Relaxed crystal structures

NaLa2Ta3O11 (Pn-3), relaxed in r2SCAN:
{"group": "Pn-3", "origin": 2, "cell": {"a": 9.617}, "sites": [["Na", "4b", 0, 0, 0], ["La", "8e", 0.3803, 0.3803, 0.3803], ["Ta", "12g", 0.0907, 0.75, 0.25], ["O", "8e", 0.1455, 0.1455, 0.1455], ["O", "12f", 0.6172, 0.25, 0.25], ["O", "24h", 0.042, 0.0945, 0.7462]]}

La3Re3O11 (Pn-3), relaxed in r2SCAN:
{"group": "Pn-3", "origin": 2, "cell": {"a": 9.457}, "sites": [["La", "4b", 0, 0, 0], ["La", "8e", 0.3864, 0.3864, 0.3864], ["Re", "12g", 0.1192, 0.75, 0.25], ["O", "8e", 0.1439, 0.1439, 0.1439], ["O", "12f", 0.5881, 0.25, 0.25], ["O", "24h", 0.0377, 0.1031, 0.7488]]}

NaLa2Os3O11 (Pn-3), relaxed in r2SCAN:
{"group": "Pn-3", "origin": 2, "cell": {"a": 9.484}, "sites": [["Na", "4b", 0, 0, 0], ["La", "8e", 0.3824, 0.3824, 0.3824], ["Os", "12g", 0.0919, 0.75, 0.25], ["O", "8e", 0.1441, 0.1441, 0.1441], ["O", "12f", 0.6143, 0.25, 0.25], ["O", "24h", 0.0448, 0.0994, 0.744]]}

La2ThSi3O11 (Pn-3), relaxed in r2SCAN:
{"group": "Pn-3", "origin": 2, "cell": {"a": 9.009}, "sites": [["Th", "4b", 0, 0, 0], ["La", "8e", 0.3945, 0.3945, 0.3945], ["Si", "12g", 0.1031, 0.75, 0.25], ["O", "8e", 0.142, 0.142, 0.142], ["O", "12f", 0.6211, 0.25, 0.25], ["O", "24h", 0.0333, 0.1057, 0.7493]]}

Sc2HfSi3O11 (Pn-3), relaxed in r2SCAN:
{"group": "Pn-3", "origin": 2, "cell": {"a": 8.502}, "sites": [["Hf", "4b", 0, 0, 0], ["Sc", "8e", 0.3809, 0.3809, 0.3809], ["Si", "12g", 0.0974, 0.75, 0.25], ["O", "8e", 0.1425, 0.1425, 0.1425], ["O", "12f", 0.6135, 0.25, 0.25], ["O", "24h", 0.0363, 0.0879, 0.753]]}

NaNd2Ir3O11 (Pn-3), relaxed in r2SCAN:
{"group": "Pn-3", "origin": 2, "cell": {"a": 9.372}, "sites": [["Na", "4b", 0, 0, 0], ["Nd", "8e", 0.3817, 0.3817, 0.3817], ["Ir", "12g", 0.0886, 0.75, 0.25], ["O", "8e", 0.1428, 0.1428, 0.1428], ["O", "12f", 0.6157, 0.25, 0.25], ["O", "24h", 0.0421, 0.0897, 0.743]]}

La3Os3O11 (Pn-3), relaxed in r2SCAN:
{"group": "Pn-3", "origin": 2, "cell": {"a": 9.437}, "sites": [["La", "4b", 0, 0, 0], ["La", "8e", 0.3871, 0.3871, 0.3871], ["Os", "12g", 0.117, 0.75, 0.25], ["O", "8e", 0.1438, 0.1438, 0.1438], ["O", "12f", 0.5894, 0.25, 0.25], ["O", "24h", 0.0363, 0.1028, 0.7476]]}

La3Re3O11 (Pn-3), relaxed in PBEsol:
{"group": "Pn-3", "origin": 2, "cell": {"a": 9.385}, "sites": [["La", "4b", 0, 0, 0], ["La", "8e", 0.3866, 0.3866, 0.3866], ["Re", "12g", 0.1206, 0.75, 0.25], ["O", "8e", 0.1439, 0.1439, 0.1439], ["O", "12f", 0.5858, 0.25, 0.25], ["O", "24h", 0.0369, 0.1031, 0.7488]]}

Sm3Ir3O11 (Pn-3), relaxed in r2SCAN:
{"group": "Pn-3", "origin": 2, "cell": {"a": 9.348}, "sites": [["Sm", "4b", 0, 0, 0], ["Sm", "8e", 0.3825, 0.3825, 0.3825], ["Ir", "12g", 0.0915, 0.75, 0.25], ["O", "8e", 0.1438, 0.1438, 0.1438], ["O", "12f", 0.6107, 0.25, 0.25], ["O", "24h", 0.0394, 0.0785, 0.7481]]}
